Relaxed structures from a DFT study of these cases:
- an O vacancy with added 2 Cl near the interface of amorphous SiO2 on amorphous InGaZnO4
- an O vacancy near the interface of amorphous SiO2 on amorphous InGaZnO4

They can include metastable forms and reference structures, such as a clean host or a free molecule. Learned potentials proposed many of the starting structures, and made any amorphous part.

A periodic cell (Cl2Ga20In20O149Si35Zn20, charge +2), relaxed in r2SCAN:
246
Lattice="11 0 0 0 11 0 0 0 26.3236" pbc="T T T"
O 6.885 4.532 0.069
Si 9.32 10.067 0.128
O 4.721 10.26 0.111
O 7.625 9.968 0.185
O 6.719 1.88 0.449
O 9.788 0.533 0.462
O 1.545 7.459 0.524
Zn 8.834 2.112 0.598
O 4.633 3.753 0.618
Zn 0.468 5.767 0.554
Ga 6.266 0.141 0.72
O 2.142 2.471 0.728
O 2.059 10.384 0.809
In 5.412 5.804 0.961
O 9.569 5.991 1.017
O 6.66 7.467 1.177
O 9.998 9.028 1.202
Zn 3 3.865 1.948
In 8.655 7.542 1.913
Ga 0.908 8.725 1.877
In 1.872 0.983 2.178
O 9.067 3.205 2.168
O 1.087 4.724 2.171
O 6.03 10.793 2.485
Zn 4.578 9.387 2.623
O 4.28 5.422 2.689
Ga 10.709 3.606 2.824
O 2.683 8.456 2.824
O 10.954 7.48 3.087
O 0.709 10.246 3.148
O 6.005 2.857 3.159
O 3.483 10.931 3.311
O 0.498 2.041 3.374
O 3.163 2.539 3.423
Zn 7.856 2.477 3.436
Zn 3.654 7.006 3.732
O 8.164 8.543 3.676
Ga 5.534 4.518 3.766
Zn 0.818 5.912 3.844
Zn 7.393 10.28 3.804
O 6.99 5.651 3.872
In 5.008 1.221 3.967
Ga 2.236 9.833 4.139
O 8.556 0.812 4.185
O 5.114 8.256 4.205
O 10.364 4.547 4.442
In 10.632 0.582 4.62
Zn 6.821 7.432 4.809
In 9.969 8.181 4.789
O 2.401 6.148 4.942
Ga 2.502 2.202 5.116
O 6.175 10.925 5.243
In 8.403 4.947 5.277
O 1.734 0.543 5.401
O 4.752 4.595 5.437
O 7.3 3.153 5.559
O 2.628 9.013 5.703
O 8.601 6.949 5.848
O 10.496 9.854 5.8
O 4.209 1.906 5.894
Zn 5.022 9.376 5.886
O 0.209 7.02 6.117
O 1.825 3.55 6.238
Zn 10.84 3.626 6.214
Ga 3.117 4.933 6.24
In 7.905 1.178 6.278
O 10.105 1.828 6.274
Ga 1.93 7.504 6.485
Ga 5.627 3.475 6.667
O 6.175 7.958 6.821
O 9.441 4.735 7.181
In 1.943 10.476 7.245
O 3.179 6.4 7.393
O 6.114 1.796 7.518
Ga 9.978 6.588 7.451
O 4.224 10.158 7.517
Ga 4.45 0.986 7.609
O 6.507 4.898 7.626
O 8.05 10.486 7.555
Zn 9.943 9.818 7.658
O 3.967 3.888 7.907
Zn 5.262 6.56 7.872
Ga 7.46 8.742 7.881
O 1.61 8.589 8.187
O 2.707 1.247 8.256
Zn 10.378 1.641 8.274
O 9.174 8.063 8.297
O 8.497 2.196 8.372
Ga 7.959 4 8.437
Ga 2.395 3.029 8.501
O 0.269 10.937 8.49
O 0.411 6.108 8.712
O 0.564 3.192 8.804
Ga 6.858 1.371 9.221
In 2.261 6.958 9.389
O 4.371 7.643 9.37
O 5.026 0.723 9.627
Ga 10.819 4.66 9.632
O 6.798 8.928 9.614
In 4.751 9.646 9.636
O 8.977 4.938 9.695
O 6.645 3.216 9.835
Zn 4.892 4.115 9.825
Zn 0.93 9.615 9.99
O 3.141 3.082 10.313
O 6.259 5.898 10.545
O 3.446 5.635 10.612
O 7.655 0.563 10.674
O 2.846 10.096 10.728
In 8.352 9.551 10.845
In 3.133 1.12 10.926
Ga 8.022 5.968 10.876
O 10.323 10.205 10.945
Ga 4.818 6.872 11.056
O 1.401 7.952 11.149
O 0.446 4.928 11.364
O 9.676 2.35 11.556
In 7.636 2.487 11.604
Zn 2.352 4.329 11.583
O 8.992 7.314 11.605
Ga 10.572 0.782 11.87
O 1.252 1.516 11.981
O 4.746 8.486 12.031
O 8.283 4.521 12.15
O 5.814 2.44 12.433
In 0.11 6.864 12.403
Zn 10.413 3.809 12.648
In 2.677 8.915 12.725
O 7.544 9.41 12.787
O 3.616 1.117 13.015
Cl 4.675 5.701 13.302
O 9.863 0.026 13.504
Si 5.124 1.48 13.521
O 2.239 4.154 13.543
Cl 7.42 4.953 13.538
Zn 8.472 7.858 13.525
Ga 5.777 9.132 13.523
O 2 6.866 13.589
O 5.957 0.072 13.664
O 10.328 8.342 13.733
Zn 7.903 0.151 13.775
O 10.24 5.473 13.808
O 1.31 10.108 13.785
In 1.871 1.95 13.978
O 10.807 2.632 14.185
Si 2.77 5.568 14.159
Si 10.781 9.824 14.203
O 8.129 2.026 14.54
O 4.119 9.182 14.513
O 6.781 7.755 14.576
O 5.005 2.258 14.917
Si 9.586 2.463 15.207
Si 9.843 5.411 15.371
In 6.619 3.255 15.54
O 6.433 5.27 15.674
O 3.182 5.585 15.708
O 9.163 3.952 15.784
O 8.756 6.566 15.757
Si 7.118 6.725 15.813
O 10.335 9.931 15.775
O 2.11 2.012 15.963
Si 4.091 9.669 16.08
O 0.196 5.539 16.225
O 5.432 10.559 16.326
O 9.931 1.457 16.408
O 2.782 10.515 16.467
O 7.943 10.807 16.637
Si 9.571 10.919 16.794
Si 2.458 0.977 17.12
O 4.5 3.758 17.148
O 4.218 8.427 17.091
Si 3.544 5.081 17.204
O 6.646 7.37 17.199
Si 6.517 0.175 17.32
O 6.31 1.855 17.368
Si 0.612 5.417 17.777
O 2.111 4.791 17.898
O 3.777 1.384 18.02
Si 5.223 7.516 17.964
Si 4.91 2.498 18.073
O 4.421 6.118 18.08
O 1.277 0.889 18.207
O 0.6 6.933 18.345
O 9.998 10.63 18.31
O 10.546 4.487 18.559
O 6.354 10.673 18.836
Si 10.982 0.648 19.122
O 10.101 1.989 19.345
O 5.684 8.16 19.376
O 5.347 2.998 19.53
O 2.6 8.095 19.671
Si 10.33 3.505 19.832
Si 1.156 7.362 19.792
Si 5.804 9.668 19.995
O 0.423 0.018 20.524
O 3.125 3.981 20.478
O 0.156 8.386 20.541
O 4.282 9.984 20.452
O 1.341 6.006 20.642
O 0.659 3.481 20.733
O 9.077 4.03 20.727
Si 4.69 3.803 20.775
O 5.291 5.3 20.924
Si 3.32 8.786 20.962
Si 1.774 4.544 21.149
O 6.709 9.804 21.307
Si 0.622 9.688 21.407
O 4.071 7.606 21.786
O 2.165 9.47 21.852
O 4.911 2.955 22.119
Si 5.038 6.36 22.128
Si 8.797 3.916 22.319
O 6.498 6.931 22.453
O 7.498 3.004 22.575
O 1.936 4.665 22.739
O 10.786 9.837 22.75
O 8.902 8.014 22.879
Si 6.723 10.344 22.857
O 6.04 0.803 22.978
O 10.141 3.361 23.018
O 8.547 5.371 23.045
Si 6.083 2.4 23.081
O 8.298 10.576 23.188
Si 7.87 6.845 23.259
O 4.395 5.516 23.38
Si 9.416 9.45 23.459
Si 2.942 5.007 23.941
O 6.039 9.316 23.874
O 5.765 2.889 24.588
Si 10.562 3.39 24.587
O 0.733 2.305 24.82
O 2.986 3.638 24.817
O 2.376 6.288 24.768
O 7.587 6.882 24.866
O 9.706 9.38 25.036
O 2.982 0.872 25.138
O 2.83 9.041 25.078
O 10.899 4.883 25.175
O 9.121 3.131 25.334
Si 2.238 2.318 25.434
In 8.707 5.222 25.669
Si 2.756 7.539 25.727
In 6.196 8.418 25.668
Si 3.13 10.427 25.905
Si 5.943 3.206 26.159
O 4.31 7.265 26.22

A periodic cell (Cl2Ga20In20O149Si35Zn20, charge +1, net moment 1 μB), relaxed in r2SCAN:
246
Lattice="11 0 0 0 11 0 0 0 26.3236" pbc="T T T"
O 6.876 4.543 0.014
Si 9.326 10.087 0.122
O 4.724 10.279 0.138
O 7.631 9.977 0.189
O 9.777 0.551 0.484
O 6.728 1.899 0.457
O 1.557 7.47 0.536
Zn 8.84 2.142 0.648
O 4.642 3.76 0.616
Zn 0.469 5.779 0.578
Ga 6.282 0.158 0.73
O 2.149 2.501 0.741
O 2.056 10.408 0.821
In 5.425 5.807 0.951
O 9.569 6.011 1.022
O 6.682 7.466 1.179
O 10.013 9.038 1.183
In 8.673 7.564 1.936
Ga 0.918 8.75 1.886
Zn 3.013 3.89 1.965
In 1.872 1.012 2.192
O 9.069 3.238 2.214
O 1.085 4.752 2.21
O 6.056 10.82 2.498
Zn 4.596 9.418 2.631
O 4.308 5.443 2.695
O 2.688 8.483 2.831
Ga 10.707 3.643 2.883
O 10.951 7.507 3.104
O 6.02 2.896 3.176
O 0.715 10.275 3.16
O 3.498 10.958 3.307
O 0.499 2.068 3.391
O 3.172 2.561 3.429
Zn 7.869 2.523 3.503
Zn 3.669 7.033 3.728
O 8.186 8.581 3.695
Ga 5.566 4.559 3.791
Zn 7.408 10.32 3.842
O 7.027 5.682 3.92
Zn 0.818 5.943 3.886
In 5.021 1.254 3.97
Ga 2.248 9.866 4.145
O 8.572 0.846 4.236
O 5.13 8.281 4.201
O 10.364 4.58 4.509
In 10.65 0.624 4.662
Zn 6.839 7.469 4.825
In 9.988 8.215 4.82
O 2.422 6.189 4.949
Ga 2.525 2.242 5.132
O 6.169 10.958 5.255
O 1.763 0.58 5.402
In 8.408 4.992 5.38
O 4.78 4.643 5.46
O 7.316 3.189 5.575
O 2.659 9.048 5.707
O 10.567 9.879 5.822
O 4.24 1.953 5.9
O 8.623 7 5.893
Zn 5.03 9.404 5.889
O 0.231 7.042 6.148
O 1.842 3.6 6.219
In 7.931 1.24 6.333
O 10.126 1.878 6.313
Zn 10.858 3.681 6.31
Ga 3.136 4.97 6.254
Ga 1.953 7.546 6.499
Ga 5.64 3.512 6.701
O 6.196 7.993 6.821
O 9.444 4.803 7.306
In 1.967 10.515 7.25
O 3.179 6.429 7.408
Ga 10.011 6.656 7.515
O 4.245 10.193 7.525
O 8.094 10.51 7.518
Ga 4.481 1.018 7.613
O 6.134 1.838 7.559
O 6.54 4.931 7.647
Zn 9.979 9.876 7.68
O 3.985 3.932 7.916
Zn 5.313 6.581 7.891
Ga 7.487 8.781 7.879
O 2.74 1.288 8.237
O 1.64 8.622 8.195
Zn 10.384 1.69 8.33
O 9.204 8.139 8.324
O 8.501 2.245 8.408
Ga 2.429 3.058 8.537
O 0.309 10.997 8.495
Ga 7.957 4.063 8.567
O 0.591 3.261 8.77
O 0.388 6.158 8.789
Ga 6.859 1.423 9.298
In 2.284 6.974 9.402
O 4.412 7.656 9.354
O 6.811 9.015 9.597
In 4.763 9.666 9.634
O 5.05 0.747 9.654
Ga 10.79 4.675 9.674
O 6.644 3.249 9.888
Zn 4.917 4.179 9.867
O 8.956 4.837 9.947
Zn 0.98 9.655 9.998
O 3.193 3.093 10.321
O 6.319 5.912 10.543
O 3.487 5.663 10.624
O 7.709 0.627 10.729
O 2.899 10.117 10.727
In 8.371 9.575 10.842
O 10.339 10.235 10.89
In 3.213 1.136 10.973
Ga 4.886 6.889 11.032
O 1.444 7.996 11.138
Ga 7.973 5.73 11.305
O 9.806 2.437 11.438
O 0.523 4.947 11.356
In 7.765 2.584 11.643
Zn 2.387 4.335 11.579
O 9.004 7.203 11.69
Ga 10.612 0.823 11.815
O 1.317 1.495 11.948
O 4.778 8.47 12.025
In 0.148 6.889 12.349
O 5.895 2.43 12.484
Zn 10.453 3.844 12.642
O 7.91 4.458 12.669
In 2.727 8.901 12.745
O 7.605 9.416 12.78
O 3.675 1.146 13.065
Cl 4.854 5.546 13.254
O 9.934 0.045 13.432
O 2.337 4.112 13.523
O 2.161 6.813 13.485
Zn 8.558 7.869 13.536
Ga 5.798 9.112 13.52
Si 5.187 1.463 13.59
O 5.957 0.022 13.666
Zn 7.927 0.137 13.721
O 10.335 5.506 13.73
O 10.435 8.378 13.702
O 1.389 10.162 13.767
In 1.885 1.898 13.972
O 10.871 2.636 14.137
Si 2.878 5.519 14.121
O 8.217 2.032 14.176
Si 10.851 9.872 14.162
In 6.732 3.701 14.38
O 6.737 7.667 14.389
O 4.118 9.119 14.516
O 5.274 2.343 14.924
Si 9.552 2.473 15.041
Si 9.825 5.428 15.255
O 9.075 3.987 15.473
O 8.732 6.624 15.511
O 6.463 5.256 15.676
O 3.242 5.581 15.667
Si 7.085 6.735 15.693
O 10.382 10.002 15.722
O 2.147 2.005 15.942
Si 4.066 9.633 16.084
O 0.099 5.522 16.217
O 9.81 1.513 16.299
O 5.416 10.498 16.297
O 2.755 10.498 16.427
O 7.925 10.751 16.511
Si 9.532 10.961 16.707
O 6.588 7.504 17.006
Si 2.477 0.965 17.105
O 4.406 3.689 17.144
O 4.147 8.423 17.142
Si 3.559 5.04 17.174
Si 6.519 0.12 17.282
O 6.312 1.716 17.453
O 2.091 4.853 17.84
Si 0.576 5.416 17.752
Si 5.228 7.489 17.904
O 3.783 1.337 18
Si 4.96 2.447 18.005
Cl 7.463 4.729 17.975
O 4.459 6.082 18.018
O 1.252 0.897 18.156
O 9.953 10.679 18.229
O 0.523 6.928 18.333
O 10.579 4.453 18.571
O 6.458 10.472 18.763
Si 10.961 0.646 19.066
O 10.089 1.979 19.35
O 5.724 8.031 19.352
O 5.287 2.944 19.514
O 2.564 8.03 19.645
Si 10.333 3.486 19.84
Si 1.106 7.332 19.775
Si 5.843 9.555 19.938
O 4.308 9.896 20.354
O 3.108 4.023 20.482
O 0.129 8.37 20.536
O 0.401 10.986 20.458
O 1.26 5.982 20.639
Si 4.677 3.782 20.734
O 9.085 4.027 20.742
O 0.649 3.448 20.767
O 5.31 5.268 20.916
Si 3.318 8.743 20.9
Si 1.749 4.54 21.154
O 6.691 9.732 21.293
Si 0.622 9.681 21.366
O 4.059 7.574 21.755
O 2.176 9.471 21.784
O 4.89 2.957 22.107
Si 5.041 6.338 22.099
Si 8.79 3.916 22.329
O 6.492 6.928 22.452
O 7.485 3.015 22.592
O 1.919 4.687 22.746
O 10.802 9.841 22.725
Si 6.72 10.329 22.816
O 6.039 0.792 22.916
O 8.91 8.017 22.88
O 10.124 3.361 23.047
Si 6.062 2.389 23.054
O 8.548 5.377 23.056
O 8.299 10.576 23.133
Si 7.867 6.853 23.251
O 4.397 5.516 23.372
Si 9.425 9.466 23.431
Si 2.942 5.023 23.933
O 6.051 9.335 23.88
O 5.741 2.837 24.58
Si 10.564 3.402 24.609
O 0.738 2.317 24.838
O 2.985 3.659 24.822
O 2.39 6.307 24.771
O 7.594 6.902 24.862
O 9.709 9.432 25.014
O 2.838 9.06 25.098
O 2.99 0.893 25.159
O 10.909 4.898 25.189
Si 2.244 2.341 25.447
O 9.135 3.147 25.377
In 8.715 5.246 25.666
Si 2.767 7.552 25.736
In 6.214 8.428 25.669
Si 3.136 10.446 25.924
Si 5.94 3.205 26.137
O 4.321 7.281 26.23

A periodic cell (Cl2Ga20In20O149Si35Zn20, charge +1, net moment 1 μB), relaxed in r2SCAN:
246
Lattice="11 0 0 0 11 0 0 0 26.3236" pbc="T T T"
O 6.877 4.538 0.027
Si 9.324 10.071 0.118
O 4.741 10.276 0.109
O 7.63 9.97 0.179
O 9.781 0.543 0.438
O 6.733 1.89 0.459
O 1.556 7.47 0.532
O 4.641 3.754 0.622
Zn 0.474 5.776 0.58
Ga 6.286 0.151 0.734
Zn 8.846 2.127 0.651
O 2.155 2.491 0.741
O 2.076 10.409 0.817
In 5.427 5.803 0.967
O 9.575 6.009 1.02
O 6.689 7.458 1.179
O 10.011 9.037 1.19
In 8.679 7.557 1.946
Ga 0.923 8.737 1.897
Zn 3.009 3.884 1.974
In 1.887 1.004 2.198
O 9.061 3.233 2.203
O 1.091 4.744 2.198
O 6.064 10.801 2.497
Zn 4.608 9.401 2.65
O 4.305 5.43 2.698
O 2.694 8.471 2.831
Ga 10.707 3.632 2.861
O 10.953 7.494 3.098
O 6.022 2.881 3.164
O 0.728 10.265 3.151
O 3.511 10.945 3.304
O 0.482 2.048 3.357
O 3.169 2.549 3.433
Zn 7.875 2.512 3.509
Zn 3.671 7.02 3.738
O 8.193 8.576 3.695
Ga 5.567 4.541 3.788
O 7.029 5.668 3.9
Zn 0.82 5.931 3.893
Zn 7.413 10.311 3.853
In 5.033 1.24 3.972
Ga 2.256 9.86 4.146
O 8.58 0.833 4.237
O 5.14 8.259 4.2
O 10.371 4.568 4.48
In 10.66 0.617 4.658
Zn 6.846 7.452 4.827
In 9.995 8.209 4.82
O 2.426 6.175 4.952
Ga 2.555 2.238 5.151
O 6.167 10.94 5.256
O 1.781 0.577 5.388
In 8.413 4.981 5.357
O 4.782 4.628 5.453
O 7.324 3.169 5.556
O 2.687 9.039 5.701
O 10.633 9.861 5.806
O 4.273 1.952 5.902
O 8.623 6.992 5.875
Zn 5.03 9.383 5.894
O 0.242 7.034 6.132
O 1.855 3.594 6.222
In 7.942 1.233 6.346
O 10.141 1.862 6.311
Zn 10.874 3.663 6.275
Ga 3.15 4.97 6.267
Ga 1.962 7.543 6.5
Ga 5.646 3.497 6.694
O 6.201 7.974 6.818
O 9.478 4.778 7.237
In 1.983 10.512 7.24
O 3.209 6.44 7.404
Ga 10.033 6.622 7.504
O 4.258 10.185 7.528
O 8.151 10.467 7.452
Ga 4.504 1.01 7.628
O 6.156 1.837 7.576
O 6.563 4.924 7.607
Zn 10.024 9.837 7.659
Ga 7.515 8.762 7.845
O 3.991 3.933 7.919
Zn 5.336 6.572 7.915
O 2.749 1.289 8.195
O 1.651 8.623 8.184
Zn 10.393 1.68 8.33
O 9.228 8.11 8.304
O 8.508 2.232 8.411
Ga 2.433 3.045 8.535
Ga 7.971 4.053 8.533
O 0.323 10.987 8.49
O 0.452 6.131 8.742
O 0.597 3.238 8.79
Ga 6.863 1.465 9.354
In 2.305 6.988 9.4
O 4.417 7.656 9.377
O 5.047 0.755 9.639
O 6.828 9.041 9.553
In 4.775 9.668 9.629
Ga 10.816 4.68 9.653
O 8.991 4.962 9.784
O 6.655 3.297 9.884
Zn 4.9 4.175 9.882
Zn 0.991 9.699 10.007
O 3.181 3.098 10.319
O 6.331 5.951 10.515
O 3.483 5.662 10.653
O 2.915 10.148 10.742
O 7.668 0.652 10.798
In 8.384 9.614 10.789
O 10.345 10.276 10.9
In 3.282 1.164 11.031
Ga 4.888 6.881 11.063
O 1.444 8.021 11.126
Ga 8.03 5.789 11.18
O 9.678 2.428 11.448
O 0.469 4.962 11.366
Zn 2.323 4.328 11.561
O 9.037 7.282 11.605
Ga 10.589 0.889 11.794
In 7.608 2.68 11.768
O 1.313 1.529 11.923
O 4.778 8.488 12.025
O 5.662 2.282 12.257
In 0.159 6.913 12.347
O 8.168 4.536 12.509
Zn 10.174 3.959 12.59
In 2.72 8.94 12.719
O 7.565 9.44 12.717
O 3.607 1.056 13.157
Cl 4.923 5.527 13.276
O 9.912 0.092 13.439
Zn 8.528 7.891 13.431
Si 5.141 1.476 13.545
O 2.374 4.13 13.51
O 2.2 6.83 13.467
Ga 5.795 9.159 13.492
Zn 7.924 0.182 13.591
O 5.97 0.063 13.722
O 10.381 8.398 13.689
O 10.354 5.583 13.777
O 1.353 10.145 13.767
In 1.849 1.983 13.939
O 10.822 2.682 14.058
Si 2.941 5.538 14.082
Si 10.812 9.887 14.146
O 8.127 2.037 14.365
O 6.781 7.73 14.398
O 4.121 9.136 14.504
O 5.178 2.37 14.869
Si 9.582 2.47 15.033
Si 9.834 5.45 15.278
O 9.116 3.981 15.522
O 6.355 5.32 15.546
O 8.712 6.587 15.615
In 6.78 3.277 15.656
O 3.247 5.579 15.656
Si 7.089 6.776 15.677
O 10.336 10.001 15.714
O 2.088 2.006 15.934
Si 4.035 9.628 16.064
O 0.109 5.526 16.242
O 9.852 1.52 16.307
O 5.387 10.482 16.335
O 2.727 10.491 16.419
O 7.906 10.811 16.571
Si 9.528 10.971 16.712
O 6.571 7.482 17.018
Si 2.412 0.953 17.078
O 4.403 3.686 17.145
O 4.108 8.402 17.109
Si 3.539 5.056 17.16
Si 6.486 0.111 17.298
O 6.23 1.754 17.379
Cl 7.344 4.534 17.788
Si 0.572 5.407 17.771
O 2.092 4.841 17.852
Si 5.197 7.501 17.89
O 3.715 1.32 18.008
O 4.457 6.075 18.019
Si 4.854 2.435 18.057
O 1.214 0.883 18.151
O 9.931 10.668 18.236
O 0.52 6.917 18.355
O 10.565 4.441 18.581
O 6.392 10.58 18.813
Si 10.935 0.631 19.078
O 5.701 8.086 19.319
O 10.067 1.968 19.362
O 5.256 2.905 19.539
O 2.557 8.031 19.659
Si 1.102 7.323 19.795
Si 10.319 3.476 19.853
Si 5.809 9.589 19.957
O 4.277 9.911 20.384
O 3.093 3.985 20.496
O 0.393 10.97 20.463
O 1.27 5.967 20.647
O 0.12 8.353 20.555
O 9.072 4.016 20.75
O 0.639 3.435 20.773
Si 4.658 3.763 20.769
O 5.291 5.25 20.91
Si 3.302 8.739 20.922
Si 1.738 4.523 21.17
O 6.679 9.739 21.294
Si 0.607 9.669 21.383
O 4.064 7.567 21.75
O 2.158 9.454 21.809
O 4.886 2.936 22.128
Si 5.037 6.326 22.101
Si 8.784 3.901 22.34
O 6.496 6.905 22.43
O 7.48 2.993 22.59
O 10.784 9.838 22.734
O 1.913 4.674 22.757
Si 6.711 10.313 22.832
O 6.031 0.776 22.942
O 8.901 8 22.869
O 10.123 3.348 23.049
Si 6.064 2.373 23.078
O 8.54 5.361 23.058
O 8.288 10.557 23.145
Si 7.86 6.838 23.253
O 4.391 5.503 23.364
Si 9.411 9.443 23.441
Si 2.938 5.017 23.944
O 6.043 9.296 23.869
O 5.747 2.84 24.593
Si 10.565 3.397 24.613
O 0.743 2.316 24.835
O 2.989 3.655 24.826
O 2.392 6.31 24.765
O 7.581 6.888 24.858
O 9.698 9.387 25.018
O 2.995 0.89 25.146
O 2.846 9.056 25.092
O 10.909 4.896 25.184
Si 2.248 2.333 25.45
O 9.135 3.143 25.378
In 8.713 5.239 25.678
Si 2.769 7.552 25.738
In 6.206 8.425 25.681
Si 3.147 10.445 25.917
Si 5.944 3.2 26.155
O 4.322 7.272 26.232

A periodic cell (Cl2Ga20In20O149Si35Zn20), relaxed in r2SCAN:
246
Lattice="11 0 0 0 11 0 0 0 26.3236" pbc="T T T"
Si 9.299 10.085 0.071
O 4.743 10.291 0.131
O 7.605 9.976 0.151
O 9.745 0.558 0.392
O 6.746 1.908 0.459
O 1.556 7.502 0.525
Zn 0.464 5.817 0.605
Ga 6.296 0.171 0.749
Zn 8.838 2.132 0.735
O 4.661 3.74 0.673
O 2.19 2.506 0.804
O 2.064 10.433 0.823
In 5.437 5.797 0.935
O 9.557 6.033 1.034
O 10.009 9.056 1.13
O 6.696 7.452 1.162
In 8.684 7.599 1.95
Ga 0.94 8.794 1.88
Zn 3.026 3.923 2.022
In 1.91 1.033 2.242
O 9.056 3.28 2.241
O 1.102 4.778 2.196
O 6.108 10.833 2.512
O 4.35 5.454 2.691
Zn 4.646 9.443 2.661
O 2.702 8.514 2.816
Ga 10.717 3.672 2.873
O 10.95 7.552 3.07
O 0.752 10.315 3.143
O 6.053 2.908 3.175
O 0.477 2.081 3.349
O 3.539 10.984 3.292
O 3.204 2.597 3.478
Zn 7.904 2.545 3.571
Zn 3.701 7.059 3.692
O 8.208 8.616 3.701
Ga 5.613 4.574 3.794
O 7.081 5.698 3.911
Zn 0.822 5.993 3.881
Zn 7.431 10.352 3.925
In 5.065 1.269 3.991
Ga 2.277 9.89 4.14
O 5.17 8.275 4.164
O 8.62 0.86 4.271
O 10.396 4.627 4.475
In 10.704 0.663 4.695
Zn 6.854 7.471 4.824
In 10.01 8.272 4.812
O 2.457 6.212 4.88
Ga 2.653 2.306 5.211
O 6.136 10.944 5.272
O 1.857 0.656 5.388
In 8.435 5.03 5.406
O 7.372 3.194 5.548
O 4.842 4.68 5.462
O 2.8 9.084 5.675
O 10.87 9.855 5.753
O 4.37 2.014 5.949
O 8.662 7.057 5.908
Zn 5.011 9.372 5.907
O 0.26 7.063 6.082
Zn 10.97 3.743 6.245
Ga 3.215 5.086 6.237
O 10.206 1.952 6.31
O 1.955 3.664 6.272
In 8.013 1.325 6.399
Ga 1.957 7.625 6.449
Ga 5.683 3.549 6.73
O 6.259 7.988 6.779
O 8.396 10.421 7.075
O 9.577 4.812 7.212
In 2.112 10.601 7.225
O 3.097 6.498 7.367
Ga 10.081 6.676 7.5
O 6.75 4.932 7.555
Zn 10.214 9.846 7.615
O 4.31 10.254 7.551
Ga 4.625 1.065 7.69
O 6.26 1.911 7.664
Ga 7.622 8.869 7.651
O 4.125 4.001 7.956
O 1.645 8.724 8.114
O 2.861 1.378 8.239
Zn 5.853 6.647 8.216
Zn 10.493 1.766 8.322
O 9.282 8.189 8.305
O 0.43 0.098 8.419
O 8.586 2.22 8.468
Ga 2.527 3.15 8.517
Ga 8.084 4.041 8.533
O 0.69 3.325 8.767
O 0.473 6.261 8.753
In 2.394 7.095 9.304
O 4.511 7.713 9.32
O 6.906 9.323 9.298
Ga 6.93 1.543 9.556
Ga 10.928 4.761 9.623
In 4.849 9.706 9.649
O 5.135 0.816 9.69
O 9.102 5.028 9.707
Zn 4.916 4.122 9.946
Zn 1.077 9.797 9.937
O 6.759 3.423 9.963
O 6.59 6.38 10.165
O 3.192 3.174 10.346
O 3.499 5.733 10.475
In 8.477 9.487 10.616
O 2.97 10.2 10.675
O 10.371 10.295 10.71
O 7.818 0.632 10.896
In 3.249 1.214 10.945
Ga 8.153 5.946 11.016
Ga 4.974 6.845 11.024
O 1.511 8.121 11.03
O 9.671 2.536 11.3
O 0.545 5.082 11.348
O 9.15 7.435 11.46
Ga 10.488 0.92 11.611
Zn 2.546 4.535 11.642
O 1.252 1.465 11.789
In 7.668 3.016 11.963
O 4.734 8.469 11.965
O 5.793 2.232 12.186
In 0.149 7.05 12.153
Zn 10.417 3.924 12.46
O 8.539 4.854 12.452
O 7.463 9.348 12.451
Cl 5.273 5.199 12.575
In 2.702 8.964 12.665
Zn 7.793 0.26 12.938
O 3.629 1.171 13.054
O 9.836 0.06 13.215
O 2.026 6.838 13.362
Zn 8.488 7.992 13.383
Ga 5.75 9.165 13.408
Si 5.188 1.488 13.481
O 2.153 4.105 13.468
O 5.932 0.024 13.609
O 10.366 8.394 13.613
O 1.291 10.203 13.703
In 1.774 1.857 13.811
O 8.098 2.044 13.939
O 10.78 2.639 13.936
Si 10.728 9.93 14.014
O 0.022 5.532 14.151
Si 1.796 5.495 14.239
O 6.756 7.879 14.369
O 4.006 9.169 14.414
O 5.264 2.342 14.82
Si 9.433 2.44 14.78
O 9.021 3.976 15.222
O 6.212 5.387 15.184
Si 9.817 5.387 15.302
O 8.671 6.543 15.289
Si 6.996 6.715 15.487
O 2.637 5.513 15.635
O 10.171 10.048 15.555
O 2.012 1.935 15.804
In 6.549 3.509 15.809
Si 3.914 9.623 15.983
O 9.613 1.542 16.11
O 5.203 10.554 16.241
O 2.575 10.418 16.416
O 7.722 10.822 16.501
O 10.775 5.4 16.554
Si 9.334 10.998 16.556
O 6.552 7.329 16.924
Si 2.254 0.915 16.994
O 4.221 3.669 17.009
O 4.092 8.38 16.987
Si 3.279 5.016 17.056
Si 6.313 0.12 17.229
O 6.016 1.732 17.393
Si 5.148 7.412 17.736
O 4.292 6.04 17.793
Cl 7.535 4.252 17.856
O 0.998 0.93 18.003
O 3.495 1.334 17.982
Si 4.647 2.434 17.995
O 1.959 4.742 17.963
Si 0.42 5.269 17.99
O 9.768 10.662 18.072
O 0.366 6.787 18.539
O 6.237 10.495 18.718
O 10.513 4.258 18.816
Si 10.797 0.527 18.975
O 5.596 7.984 19.203
O 9.936 1.788 19.507
O 5.043 2.954 19.46
O 2.437 7.83 19.786
Si 5.676 9.487 19.848
Si 10.218 3.272 20.037
Si 0.973 7.159 19.969
O 0.38 10.737 20.241
O 4.139 9.803 20.274
O 2.957 3.895 20.613
O 0.018 8.197 20.739
Si 4.544 3.759 20.753
O 1.081 5.791 20.803
O 8.973 3.858 20.897
O 5.13 5.269 20.861
Si 3.212 8.666 20.943
O 0.541 3.216 20.963
O 6.519 9.652 21.215
Si 1.601 4.361 21.315
Si 0.534 9.605 21.363
O 4.046 7.588 21.823
O 2.082 9.423 21.82
O 4.908 2.942 22.089
Si 4.98 6.301 22.102
O 6.472 6.803 22.417
Si 8.729 3.828 22.487
O 10.672 9.941 22.659
Si 6.586 10.245 22.746
O 7.447 2.919 22.805
O 8.861 7.979 22.836
O 5.91 0.715 22.864
O 1.827 4.562 22.888
O 8.163 10.514 23.043
Si 5.982 2.301 23.101
O 8.513 5.326 23.143
O 10.091 3.313 23.169
Si 7.829 6.816 23.258
O 4.338 5.461 23.356
Si 9.326 9.456 23.374
O 5.963 9.238 23.823
Si 2.899 5.015 23.991
O 5.586 2.692 24.622
Si 10.579 3.417 24.712
O 2.374 6.357 24.739
O 0.759 2.338 24.921
O 2.995 3.701 24.935
O 7.566 6.929 24.859
O 9.635 9.429 24.949
O 2.852 9.087 25.098
O 3.007 0.919 25.179
O 10.925 4.934 25.216
Si 2.267 2.357 25.517
O 9.167 3.185 25.502
In 8.698 5.27 25.693
Si 2.765 7.578 25.733
In 6.184 8.443 25.672
Si 3.148 10.467 25.939
Si 5.908 3.175 26.133
O 6.814 4.546 26.186
O 4.315 7.274 26.218
